Relaxed surfaces of Ca2SiO4 (P21/c)

Miller indices refer to the conventional cell with roughly a = 8.2 Å, b = 9.8 Å, c = 9.8 Å, beta = 94.8°. A slab's termination, or an adsorbate's site, needn't be the most stable one. Unless it was free, the lattice is the bulk crystal's, which may come from another functional.

A (111) slab (48 Ca, 96 O and 24 Si atoms), relaxed in r2SCAN:
168
Lattice="12.7463 0 0 -6.518 12.2308 0 0 0 30.2193" pbc="T T F"
O 7.857 8.322 7.794
Ca 3.148 9.865 7.842
Ca -3.378 10.141 7.767
O 5.196 9.212 8.146
O 3.785 0.061 8.192
O 9.263 4.922 8.424
Ca 1.218 3.143 8.538
O 2.117 8.116 8.499
Si 6.748 9.189 8.637
O 3.452 2.719 8.687
O -0.81 4.118 8.693
O -5.299 10.657 8.697
O 5.958 1.809 8.846
Ca 7.673 3.23 8.801
Si 4.386 1.376 8.946
O 1.997 5.358 8.917
O 1.261 10.949 8.938
Si 10.423 4.144 9.235
Ca 4.216 4.791 9.185
Ca 8.221 6.724 9.336
O 9.791 2.612 9.426
Si 2.118 6.864 9.526
O 0.337 1.146 9.56
O 6.509 5.112 9.577
O -2.255 9.42 9.61
Ca 0.056 9.169 9.657
Ca 10.911 0.739 9.766
O 3.643 10.874 9.864
O 6.672 8.511 10.16
Ca -4.157 11.814 10.183
Si 2.084 11.155 10.318
O 3.493 6.818 10.445
O 0.802 7.162 10.464
O 4.199 0.996 10.566
Ca 4.498 8.849 10.557
Ca 0.053 5.069 10.703
O -2.226 4.736 10.795
O 1.133 3.188 10.865
O 8.539 0.38 11.067
Si 0.434 1.744 11.079
Si 6.397 4.612 11.143
O -3.472 7.603 11.224
Si -2.657 9.029 11.154
Ca 6.335 1.259 11.255
O 7.375 3.311 11.254
O 4.828 4.157 11.318
O 1.597 10.027 11.395
O 11.69 1.734 11.757
Ca 3.175 2.651 11.757
Ca 9.542 2.829 11.82
O 1.482 0.84 11.912
O -3.619 10.152 11.854
O -1.268 8.784 12.003
O 6.654 5.791 12.231
Ca 7.366 8.345 12.371
Ca 0.896 8.142 12.528
Ca 4.191 5.993 12.641
Ca -2.298 6.204 12.586
O 4.904 8.608 12.871
O 0.004 5.716 13
O 2.424 4.341 13.16
Ca 1.935 11.56 13.323
O 6.431 0.585 13.549
Ca -4.278 11.776 13.542
O 3.936 1.644 13.641
O 4.231 11.18 13.567
O 9.539 4.397 13.657
O 2.267 6.822 13.718
Si 1.397 5.43 13.81
O 6.79 10.261 13.786
Si 5.194 9.903 13.853
Ca 11.675 0.978 14.011
O 9.452 1.747 14.024
Ca -1.481 9.432 14.283
O 0.768 9.554 14.307
Si 5.016 0.67 14.355
Ca 7.226 5.31 14.426
O 8.098 7.393 14.407
O -2.26 11.454 14.533
O -1.99 7.244 14.653
O 1.1 1.207 14.8
Si 9.471 3.209 14.774
Ca 2.538 2.92 14.932
O 4.988 5.735 14.881
O 1.079 4.929 15.338
Ca 3.529 7.744 15.287
Si -3.405 7.455 15.446
O 4.967 9.457 15.419
O 8.056 3.42 15.566
O 1.808 11.441 15.686
O 10.715 3.271 15.812
Ca -1.16 5.354 15.793
O 5.298 1.11 15.912
Ca 7.547 1.232 15.937
Si 1.051 9.994 15.865
O -3.386 8.917 16.196
Ca 7.137 9.686 16.209
O 12.023 0.403 16.433
Si 0.873 0.761 16.366
Si 4.67 5.235 16.409
O 3.799 3.842 16.502
O 9.274 6.267 16.562
O 2.131 9.02 16.578
O -0.365 10.08 16.671
Ca 3.826 11.119 16.677
O -4.682 11.715 16.653
Ca -2.387 11.335 16.896
O 3.642 6.323 17.059
O 6.063 4.948 17.22
O 1.163 2.056 17.348
Ca 8.365 4.46 17.633
Ca 1.875 4.672 17.579
Ca 5.171 2.522 17.691
Ca 11.447 2.319 17.848
O -0.587 4.873 17.988
O 7.334 1.88 18.216
O 4.584 9.824 18.307
O 9.685 0.512 18.365
Ca -3.476 7.835 18.4
Ca 2.892 8.013 18.462
O 7.123 8.93 18.463
O 4.47 0.637 18.824
O 1.238 6.507 18.902
O 9.539 3.061 18.995
O -1.309 7.353 18.965
Ca -0.268 9.405 18.964
Si 8.724 1.635 19.065
Si -0.33 6.052 19.077
Si 5.633 8.92 19.141
O -2.472 10.284 19.152
O 8.292 5.928 19.424
O 4.933 7.476 19.355
Ca 6.013 5.595 19.517
Ca 1.569 1.815 19.662
O 1.868 9.668 19.654
O 5.264 3.502 19.755
O 2.574 3.846 19.774
Si -2.535 11.74 19.901
Ca 3.705 11.081 20.037
O -0.606 2.153 20.06
O -4.095 12.021 20.356
Ca -4.845 9.925 20.454
O 8.321 1.244 20.609
Ca 6.01 1.495 20.562
O -0.442 5.552 20.642
Si 3.949 3.8 20.693
O 5.73 9.519 20.659
O -3.725 8.052 20.794
Ca 10.592 3.94 20.883
Ca 1.85 5.873 21.034
Si 8.39 6.521 20.984
O 4.069 5.306 21.302
Si 1.681 9.288 21.273
O -1.712 11.946 21.281
Ca -1.607 7.434 21.418
O 0.108 8.855 21.373
O 11.366 0.007 21.523
O 6.877 6.546 21.526
O 2.615 7.945 21.532
Si -0.682 1.475 21.582
O 3.949 2.548 21.72
Ca 4.849 7.521 21.681
O 9.55 5.742 21.795
O 2.281 10.603 22.028
O 0.87 1.452 22.073
Ca 2.919 0.8 22.377
O 10.956 2.342 22.426
Ca 9.444 0.523 22.452

A (10-2) slab (48 Ca, 96 O and 24 Si atoms), relaxed in r2SCAN:
168
Lattice="9.6474 0 0 0 18.3473 0 0 0 28.0986" pbc="T T F"
Ca 1.19 2.273 7.662
Ca 3.634 11.446 7.662
O 3.198 1.431 7.932
O 1.626 10.605 7.932
O 0.846 4.617 8.273
O 3.977 13.79 8.273
O 1.067 0.104 8.421
O 4.468 4.437 8.419
O 3.757 9.278 8.421
O 0.356 13.611 8.419
O 1.466 7.794 8.549
Ca 5.714 8.119 8.451
O 3.357 16.968 8.549
Ca 8.757 17.293 8.451
O 6.787 5.968 8.564
O 7.829 8.741 8.637
O 7.684 15.142 8.564
O 6.642 17.915 8.637
Si 2.709 0.092 8.749
Si 2.115 9.266 8.749
Ca 2.697 5.866 8.829
Ca 2.127 15.04 8.829
Ca 8.943 6.733 8.913
Ca 5.528 15.907 8.913
Si 5.508 5.311 9.307
Si 8.963 14.484 9.307
O 9.62 2.563 9.615
O 4.851 11.736 9.615
O 4.597 6.647 9.735
O 0.227 15.82 9.735
Ca 4.14 2.629 9.768
Si 0.618 4.051 9.8
Ca 0.684 11.802 9.768
Si 4.206 13.225 9.8
Si 7.778 9.118 10.214
Si 6.693 18.291 10.214
O 2.886 0.616 10.315
O 1.938 9.79 10.315
O 2.109 3.995 10.476
O 2.714 13.169 10.476
O 5.975 1.36 10.583
O 9.212 4.972 10.606
O 6.181 9.084 10.631
O 8.496 10.534 10.583
O 5.259 14.146 10.606
O 8.29 18.258 10.631
O 5.833 4.486 10.69
O 8.638 13.66 10.69
Ca 7.568 3.046 10.758
Ca 6.903 12.219 10.758
Ca 0.726 0.852 10.977
O 8.576 7.916 11.011
Ca 4.098 10.025 10.977
O 5.895 17.09 11.011
Ca 5.397 7.151 11.754
Ca 9.074 16.324 11.754
Ca 4.285 0.065 11.974
Ca 0.538 9.238 11.974
Ca 8.941 6.149 12.541
Ca 5.531 15.322 12.541
O 3.682 8.408 12.555
O 1.142 17.581 12.555
O 0.439 2.127 12.842
Ca 2.16 3.967 12.775
O 1.29 7.17 12.846
O 4.385 11.301 12.842
Ca 2.663 13.14 12.775
O 3.534 16.344 12.846
O 3.975 2.551 12.933
O 0.849 11.724 12.933
O 7.612 3.265 12.966
O 6.859 12.438 12.966
O 3.641 5.795 13.08
O 1.182 14.968 13.08
O 6.795 6.346 13.227
O 7.676 15.519 13.227
Si 2.845 7.211 13.303
Si 1.979 16.385 13.303
Ca 5.604 4.311 13.43
Ca 8.867 13.485 13.43
Si 9.034 3.032 13.705
Si 5.437 12.205 13.705
O 0.156 4.465 13.926
O 4.667 13.638 13.926
O 4.98 0.402 14.173
O 9.491 9.576 14.173
Si 4.21 1.835 14.394
Si 0.614 11.009 14.394
Ca 0.78 0.555 14.669
Ca 4.044 9.729 14.669
Si 6.803 6.829 14.795
Si 7.668 16.003 14.795
O 2.852 7.695 14.871
O 1.971 16.868 14.871
O 6.006 8.246 15.018
O 8.465 17.419 15.018
O 2.788 1.602 15.132
O 2.036 10.775 15.132
O 8.798 2.316 15.165
O 5.673 11.49 15.165
Ca 6.984 0.9 15.323
O 5.262 2.74 15.257
O 8.358 6.87 15.253
Ca 7.487 10.074 15.323
O 9.209 11.913 15.257
O 6.114 16.044 15.253
O 5.965 5.633 15.544
O 8.506 14.806 15.544
Ca 0.707 7.892 15.557
Ca 4.117 17.065 15.557
Ca 9.109 4.802 16.125
Ca 5.362 13.975 16.125
Ca 4.25 6.89 16.345
Ca 0.574 16.063 16.345
Ca 5.549 4.015 17.122
O 1.072 6.124 17.088
Ca 8.922 13.189 17.122
O 3.752 15.298 17.088
Ca 2.745 1.821 17.34
Ca 2.079 10.995 17.34
O 1.009 0.38 17.409
O 3.814 9.554 17.409
O 1.151 3.506 17.516
O 3.466 4.956 17.468
O 0.435 9.068 17.493
O 3.673 12.68 17.516
O 1.357 14.13 17.468
O 4.388 18.242 17.493
O 6.933 0.872 17.623
O 7.538 10.045 17.623
O 7.709 4.251 17.783
O 6.762 13.424 17.783
Si 1.869 4.923 17.885
Si 2.955 14.096 17.885
Si 5.441 0.816 18.299
Ca 8.964 2.238 18.331
Si 9.03 9.989 18.299
Ca 5.508 11.411 18.331
O 5.051 7.394 18.364
O 9.42 16.567 18.364
O 4.797 2.304 18.483
O 0.027 11.478 18.483
Si 4.139 8.73 18.792
Si 0.684 17.903 18.792
Ca 0.705 7.307 19.185
Ca 4.119 16.481 19.185
Si 7.532 4.774 19.35
Ca 6.951 8.174 19.27
Si 6.939 13.948 19.35
Ca 7.52 17.348 19.27
O 1.819 5.299 19.461
O 8.181 6.246 19.549
O 2.86 8.072 19.534
O 3.005 14.473 19.461
O 6.29 15.42 19.549
O 1.963 17.246 19.534
Ca 3.933 5.921 19.648
Ca 0.891 15.095 19.648
O 9.291 0.43 19.679
O 5.891 4.762 19.678
O 5.18 9.603 19.679
O 8.581 13.936 19.678
O 5.67 0.25 19.826
O 8.801 9.424 19.826
O 8.022 3.435 20.167
O 6.449 12.609 20.167
Ca 6.014 2.594 20.437
Ca 8.458 11.768 20.437

A (011) slab (32 Ca, 64 O and 16 Si atoms), relaxed in r2SCAN with the first 46 atoms held:
112
Lattice="8.3304 0 0 1.1994 13.8072 0 0 0 28.5415" pbc="T T F"
O 4.786 5.293 11.74
O 2.828 12.788 11.831
Ca 5.083 8.654 11.88
Ca 7.414 13.665 11.859
O 7.43 3.83 12.02
O 5.386 12.69 12.246
Si 7.98 2.326 12.378
O 7.879 6.929 12.399
Ca 1.274 11.258 12.482
Si 3.535 5.837 12.634
O 0.999 9.072 12.681
O 3.923 10.507 12.666
Ca 2.647 0.852 12.757
Ca 5.166 3.376 13.092
O 3.72 7.369 13.13
O 6.732 1.643 13.194
Ca 0.674 5.023 13.166
O 1.009 2.468 13.277
Si 8.081 8.24 13.345
O 6.721 9.135 13.508
O 8.03 12.376 13.701
O 3.323 4.822 13.913
Ca 5.765 11.294 14.13
Ca 2.565 8.929 14.412
O 3.808 1.594 14.628
O 8.631 7.847 14.84
O 1.609 11.087 15.034
Si 8.58 11.982 15.196
O 6.122 3.947 15.265
O 8.73 4.772 15.347
Ca 6.457 1.393 15.375
Ca 1.965 3.039 15.45
O 4.61 12.854 15.412
Ca 4.484 5.563 15.784
Si 3.596 0.578 15.908
O 4.407 9.716 15.876
O 7.332 11.151 15.86
Ca 7.057 8.964 16.059
O 8.782 13.294 16.143
Si 7.481 4.089 16.163
O 2.944 7.532 16.296
O 8.031 2.585 16.521
Ca 0.916 6.557 16.682
O 5.502 7.435 16.71
Ca 3.247 11.569 16.662
O 2.345 1.122 16.802
Ca 2.307 2.241 7.771
O 5.044 8.721 7.908
O 0.448 1.437 8.13
O 1.894 4.503 8.204
Ca 7.4 8.76 8.349
O 7.487 11.009 8.279
O 1.813 11.77 8.472
Si 0.581 5.26 8.604
Ca 3.219 9.998 8.734
O 8.853 6.815 8.835
O 4.355 2.82 8.917
O 5.001 6.092 8.852
O 7.623 4.476 8.993
Si 4.907 7.662 9.128
Ca 7.139 2.286 9.151
Si 8.838 11.145 9.188
Ca 6.06 12.427 9.215
O 3.086 0.561 9.3
O 0.957 9.601 9.548
Ca 2.121 13.674 9.661
O 5.624 0.652 9.786
Ca 3.6 4.758 9.788
Si 4.251 1.534 9.904
O 3.603 8.112 10.033
O 6.24 7.967 10.094
O 4.417 11.268 10.18
O 8.43 12.031 10.52
Ca 6.713 5.767 10.707
Ca 1.486 7.785 10.836
O 8.191 1.396 11.071
O 4.047 2.025 11.448
O 2.242 5.691 11.612
Si 4.13 11.806 11.69
O 4.889 0.725 16.929
Si 4.2 8.416 16.851
O 3.084 4.391 17.094
O 7.27 5.019 17.471
Ca 6.844 12.438 17.706
Ca 0.418 0.649 17.835
O 8.23 8.192 18.022
O 3.914 8.955 18.361
O 2.09 12.256 18.447
O 4.727 12.11 18.509
Si 2.88 4.881 18.638
Ca 3.531 1.657 18.753
O 1.507 5.763 18.755
Ca 6.209 6.549 18.881
O 7.374 10.621 18.994
O 4.045 5.854 19.242
Ca 2.27 7.796 19.326
Ca 8.323 4.13 19.391
Si 7.823 9.077 19.353
Si 3.424 12.56 19.414
O 7.838 1.939 19.549
O 2.776 3.595 19.624
O 2.13 0.324 19.689
O 7.808 13.407 19.706
Ca 5.111 10.225 19.808
Si 6.55 1.155 19.937
O 6.517 8.453 20.07
Ca 9.261 11.463 20.193
O 5.237 1.912 20.338
O 0.843 9.213 20.262
O 6.683 4.978 20.412
O 3.286 11.502 20.633
Ca 4.824 4.174 20.771

A (100) slab (32 Ca, 64 O and 16 Si atoms), relaxed in r2SCAN with the first 50 atoms held:
112
Lattice="9.6474 0 0 0 9.9501 0 0 0 30.7654" pbc="T T F"
O 4.47 1.877 12.403
Ca 6.919 4.203 12.387
O 0.354 6.852 12.403
Ca 7.552 9.178 12.387
Si 0.666 0.47 12.828
O 0.872 2.104 12.813
Si 4.158 5.445 12.828
O 3.952 7.079 12.813
O 2.733 4.679 12.921
O 2.091 9.654 12.921
O 6.915 2.259 13.524
O 7.556 7.234 13.524
Si 5.489 1.493 13.617
O 8.775 4.834 13.632
Si 8.982 6.468 13.617
O 5.696 9.809 13.632
O 9.294 0.085 14.041
O 5.177 5.06 14.041
Ca 2.729 2.735 14.058
Ca 2.095 7.71 14.058
Ca 8.922 2.338 14.697
Ca 5.549 7.313 14.697
O 4.699 1.925 14.986
O 0.125 6.9 14.986
O 1.228 3.325 15.78
O 3.596 8.3 15.78
Ca 5.582 3.855 15.938
Ca 8.889 8.83 15.938
Ca 5.302 0.2 16.342
Ca 9.17 5.175 16.342
O 7.784 3.451 16.41
O 6.687 8.426 16.41
O 8.473 1 16.816
O 5.999 5.975 16.816
O 3.563 3.983 17.026
O 1.261 8.958 17.026
Si 1.97 3.684 17.193
Si 2.854 8.659 17.193
Si 7.678 2.25 17.522
Si 6.793 7.225 17.522
O 6.085 1.951 17.688
O 8.386 6.926 17.688
O 1.175 4.934 17.899
O 3.649 9.909 17.899
O 1.863 2.482 18.305
O 2.96 7.457 18.305
Ca 0.478 0.758 18.372
Ca 4.346 5.733 18.372
Ca 4.066 2.078 18.777
Ca 0.758 7.053 18.777
O 7.594 3.972 7.747
O 1.074 4.565 7.676
O 6.877 8.947 7.747
O 3.749 9.54 7.676
Ca 5.516 4.702 7.766
Ca 8.955 9.677 7.766
Ca 5.535 0.577 8.554
Ca 8.936 5.552 8.554
O 8.162 1.522 8.79
O 3.584 4.947 8.808
O 6.309 6.497 8.79
O 1.24 9.923 8.808
Si 7.509 2.994 9.041
Si 1.966 4.718 8.976
Si 6.962 7.969 9.041
Si 2.858 9.693 8.976
O 5.884 2.822 9.234
O 8.587 7.797 9.234
O 3.556 0.934 9.886
O 1.268 5.909 9.886
O 1.841 3.451 10.045
O 2.982 8.426 10.045
Ca 0.441 1.752 10.068
Ca 4.383 6.727 10.068
O 8.285 3.704 10.331
O 6.186 8.679 10.331
Ca 4.003 3.055 10.51
Ca 0.821 8.03 10.51
O 9.514 0.03 11.469
O 4.957 5.005 11.469
Ca 0.788 4.604 11.766
Ca 4.036 9.579 11.766
O 8.402 2.598 18.943
O 6.069 7.573 18.943
O 4.784 4.032 19.786
O 0.04 9.007 19.786
Ca 0.715 3.609 20.011
Ca 4.109 8.584 20.011
O 4.499 0.859 20.69
Ca 6.775 3.249 20.687
O 0.324 5.834 20.69
Ca 7.697 8.224 20.687
O 0.965 1.212 21.095
O 3.859 6.187 21.095
Si 4.086 4.539 21.189
Si 0.738 9.514 21.189
O 2.673 3.773 21.402
O 2.151 8.748 21.402
O 6.895 1.195 21.706
O 7.576 6.17 21.706
O 8.736 3.737 21.763
O 5.735 8.713 21.763
Si 5.496 0.394 21.966
Si 8.976 5.369 21.966
Ca 2.991 1.647 22.209
Ca 1.833 6.622 22.209
O 5.202 4.318 22.334
O 9.269 9.293 22.334
Ca 8.803 1.545 22.583
Ca 5.668 6.52 22.583
O 4.677 0.761 23.281
O 0.147 5.736 23.281

A (10-1) slab (32 Ca, 64 O and 16 Si atoms), relaxed in r2SCAN:
112
Lattice="9.6474 0 0 0 12.1827 0 0 0 27.5703" pbc="T T F"
O 4.348 4.376 7.6
O 0.492 4.916 7.81
O 8.413 11.402 7.841
O 5.942 10.263 7.954
Ca 9.308 9.345 8.109
Si 6.861 11.534 8.059
O 2.893 0.543 8.183
O 9.409 2.279 8.194
Ca 2.522 5.638 8.308
O 6.625 5.905 8.27
O 6.16 0.691 8.498
Ca 0.817 0.357 8.648
Ca 3.942 2.333 8.648
Si 5.34 5.016 8.702
Si 0.444 3.614 8.773
O 1.22 7.7 8.829
Ca 5.596 8.046 8.87
Ca 8.718 6.157 9.049
Ca 4.069 11.226 9.096
O 1.233 10.287 9.33
Ca 7.487 2.418 9.4
O 1.972 3.422 9.366
O 7.866 8.372 9.39
O 3.577 8.988 9.423
O 4.395 6.139 9.496
Si 1.985 8.863 9.704
O 5.715 3.826 9.801
O 9.086 4.071 10.023
O 0.328 0.656 10.917
Si 7.675 8.2 11.022
O 3.837 1.275 11.187
O 6.065 8.022 11.23
O 1.815 8.743 11.326
O 4.955 11.011 11.298
O 8.45 6.792 11.379
O 7.467 1.554 11.509
Ca 2.014 2.624 11.487
Ca 5.285 5.794 11.544
O 8.354 9.416 11.857
Ca 4.045 8.929 11.988
Ca 0.715 10.765 11.955
Si 8.959 1.215 12.058
Si 4.11 12.144 12.132
Ca 8.859 4.611 12.188
Ca 5.491 2.579 12.337
O 3.606 4.122 12.381
O 0.048 2.526 12.712
Ca 0.485 7.624 12.683
Ca 6.87 11.093 12.683
O 2.761 11.435 12.691
O 6.677 4.556 12.773
O 1.266 5.407 12.832
O 3.643 6.748 12.854
Si 2.862 5.341 13.169
O 8.82 0.089 13.258
O 5.088 0.447 13.359
O 4.56 9.305 14.211
O 0.827 9.663 14.312
Si 6.785 4.411 14.401
O 6.004 3.004 14.717
O 8.381 4.345 14.738
O 2.97 5.196 14.797
Ca 9.162 2.129 14.888
O 9.599 7.226 14.858
O 6.886 10.5 14.88
Ca 2.777 10.842 14.888
O 6.042 5.63 15.189
Ca 4.157 7.174 15.233
Ca 0.789 5.142 15.383
Si 5.537 9.79 15.438
Si 0.688 8.537 15.512
Ca 5.603 0.823 15.582
Ca 8.933 11.17 15.616
O 1.294 0.336 15.714
Ca 4.362 3.959 16.026
Ca 7.633 7.129 16.084
O 2.18 8.198 16.061
O 7.833 1.009 16.245
O 1.197 2.96 16.191
O 3.582 1.731 16.34
O 4.692 10.924 16.273
O 5.81 8.477 16.383
Si 1.972 1.552 16.548
O 9.319 9.097 16.653
O 0.561 5.682 17.548
O 3.933 5.926 17.769
Si 7.662 0.889 17.866
O 6.07 0.765 18.147
O 5.252 3.614 18.075
O 1.782 1.38 18.181
O 7.676 6.33 18.204
Ca 2.161 7.334 18.17
O 8.414 11.648 18.241
Ca 0.93 3.595 18.521
Ca 5.579 10.709 18.474
Ca 4.052 1.706 18.701
O 8.427 2.052 18.741
Si 9.203 6.139 18.798
Si 4.307 4.736 18.868
Ca 5.705 7.419 18.922
Ca 8.831 9.396 18.922
O 3.487 9.062 19.072
O 3.022 3.848 19.3
Ca 7.125 4.115 19.263
O 0.238 7.473 19.376
O 6.754 9.21 19.388
Ca 0.34 0.408 19.462
Si 2.787 10.401 19.512
O 3.706 11.672 19.617
O 1.235 10.533 19.73
O 9.155 4.836 19.76
O 5.299 5.376 19.97

A (012) slab (48 Ca, 96 O and 24 Si atoms), relaxed in r2SCAN with the first 56 atoms held:
168
Lattice="8.3304 0 0 1.1994 21.6761 0 0 0 27.9336" pbc="T T F"
Ca 8.405 8.898 11.906
Ca 5.615 3.088 12.056
Ca 3.884 6.237 12.164
O 2.724 8.244 12.319
O 8.73 16.75 12.291
O 2.944 19.668 12.311
O 6.122 15.942 12.475
Ca 4.484 17.64 12.453
O 3.808 13.508 12.621
Si 4.195 20.683 12.567
O 6.83 10.345 12.706
O 5.502 19.708 12.735
O 8.13 6.889 12.791
O 1.029 3.374 12.886
Ca 1.965 15.14 12.94
Ca 9.247 18.867 12.988
O 3.587 3.007 13.102
O 6.68 4.767 13.206
Si 7.481 16.362 13.282
Ca 6.457 13.556 13.394
Ca 4.566 9.456 13.457
O 5.522 7.212 13.554
Si 6.881 6.312 13.685
O 8.182 20.782 13.679
O 6.231 1.71 13.833
Si 2.336 3.807 13.776
O 2.521 5.417 13.758
O 4.01 21.61 13.883
O 8.031 15.051 14.1
O 3.121 16.826 14.051
Si 7.381 10.449 14.248
O 3.411 11.343 14.175
Si 3.596 12.953 14.158
O 7.28 17.654 14.255
O 8.74 9.548 14.379
Ca 7.805 3.205 14.54
Ca 1.366 7.304 14.477
Si 6.781 0.398 14.651
O 7.582 11.993 14.728
O 2.345 13.754 14.832
Ca 6.215 19.569 14.945
Ca 3.966 1.62 14.994
O 4.902 13.386 15.047
O 6.132 9.872 15.142
O 7.432 6.415 15.228
O 1.629 18.728 15.198
O 2.124 3.252 15.312
Si 2.936 17.753 15.367
O 8.14 0.818 15.458
Ca 2.647 20.797 15.48
O 5.532 0.01 15.642
O 3.208 8.517 15.614
O 4.187 18.768 15.622
Ca 2.048 10.523 15.769
Ca 8.647 13.673 15.877
Ca 5.857 7.862 16.027
Ca 0.583 0.422 7.838
O 0.62 8.129 7.922
O 2.834 10.93 7.852
O 6.348 7.142 7.997
Ca 6.726 16.066 8.014
O 7.072 1.823 8.215
Ca 5.117 19.368 8.282
O 9.251 20.155 8.269
O 3.856 21.179 8.27
O 3.804 4.959 8.361
O 5.453 11.025 8.358
Si 4.022 11.662 8.547
O 7.439 18.059 8.527
Ca 5.04 8.779 8.566
Ca 0.795 10.307 8.56
Ca 2.045 6.455 8.715
O 2.272 17.091 8.671
Si 7.677 7.638 8.794
Ca 6.266 4.935 8.852
O 4.807 16.077 8.911
Si 8.054 19.489 9.105
Ca 4.339 0.79 9.183
O 6.749 20.474 9.249
O 7.774 14.834 9.413
O 8.166 6.33 9.633
O 8.306 12.103 9.574
O 3.858 12.827 9.586
Si 3.57 16.946 9.575
O 3.321 8.011 9.737
O 7.207 8.942 9.737
Si 7.358 1.882 9.811
Si 3.592 4.339 9.844
O 3.431 2.734 9.914
O 4.16 18.422 9.991
O 0.4 0.994 10.096
Ca 9.005 16.729 10.111
Ca 2.573 20.2 10.058
O 7.477 3.441 10.309
Si 8.049 13.514 10.349
O 2.353 5.126 10.576
Ca 6.341 11.079 10.553
O 8.642 19.252 10.644
O 6.093 1.286 10.677
O 4.93 4.823 10.693
O 1.656 9.972 10.662
Ca 4.913 14.634 10.772
Si 2.985 9.062 10.926
O 3.211 16.202 11.021
O 4.236 10.105 11.09
O 6.648 13.216 11.18
O 4.446 21.603 11.233
Ca 2.439 12.122 11.264
O 0.958 13.778 11.364
Ca 2.047 1.868 11.466
Ca 8.585 5.017 11.462
Ca 7.084 20.923 11.583
Ca 8.377 17.513 16.351
Ca 5.677 11.744 16.471
Ca 3.885 14.892 16.467
O 4.974 2.982 16.569
Ca 3.493 4.638 16.669
O 2.685 16.833 16.701
O 7.614 3.544 16.754
O 1.695 6.655 16.844
O 2.721 0.559 16.913
Si 2.946 7.698 17.008
Ca 1.018 2.126 17.161
O 1.002 11.938 17.241
O 4.275 6.789 17.271
O 8.169 15.474 17.256
O 6.819 19.184 17.29
Ca 7.921 5.682 17.381
O 3.579 11.634 17.358
Si 6.213 3.246 17.585
O 6.785 13.319 17.624
Ca 5.257 0.031 17.822
O 5.531 15.766 17.837
Ca 4.558 18.236 17.875
O 2.971 20.015 17.943
O 2.501 14.026 18.019
Si 2.339 12.421 18.09
Si 6.904 14.878 18.123
O 7.055 7.819 18.197
O 2.611 8.749 18.196
O 2.074 3.933 18.348
O 6.096 10.431 18.301
O 5.956 4.657 18.36
Si 3.561 21.49 18.359
O 6.488 1.927 18.52
O 8.712 17.962 18.684
Ca 1.593 15.97 18.751
Si 7.407 18.948 18.828
O 1.125 0.683 19.022
Si 6.585 9.122 19.14
Ca 7.996 11.825 19.082
Ca 3.886 10.305 19.219
O 4.859 21.345 19.263
Si 1.909 5.099 19.387
Ca 5.137 6.453 19.374
Ca 0.892 7.981 19.368
O 8.022 20.377 19.407
O 0.479 5.735 19.575
O 2.128 11.801 19.573
O 7.19 14.937 19.719
O 3.275 17.258 19.664
O 6.21 18.282 19.665
Ca 2.014 19.068 19.651
Ca 7.536 0.695 19.919
O 7.914 9.619 19.937
O 5.311 8.631 20.011
O 3.097 5.83 20.081
Ca 5.348 16.339 20.095
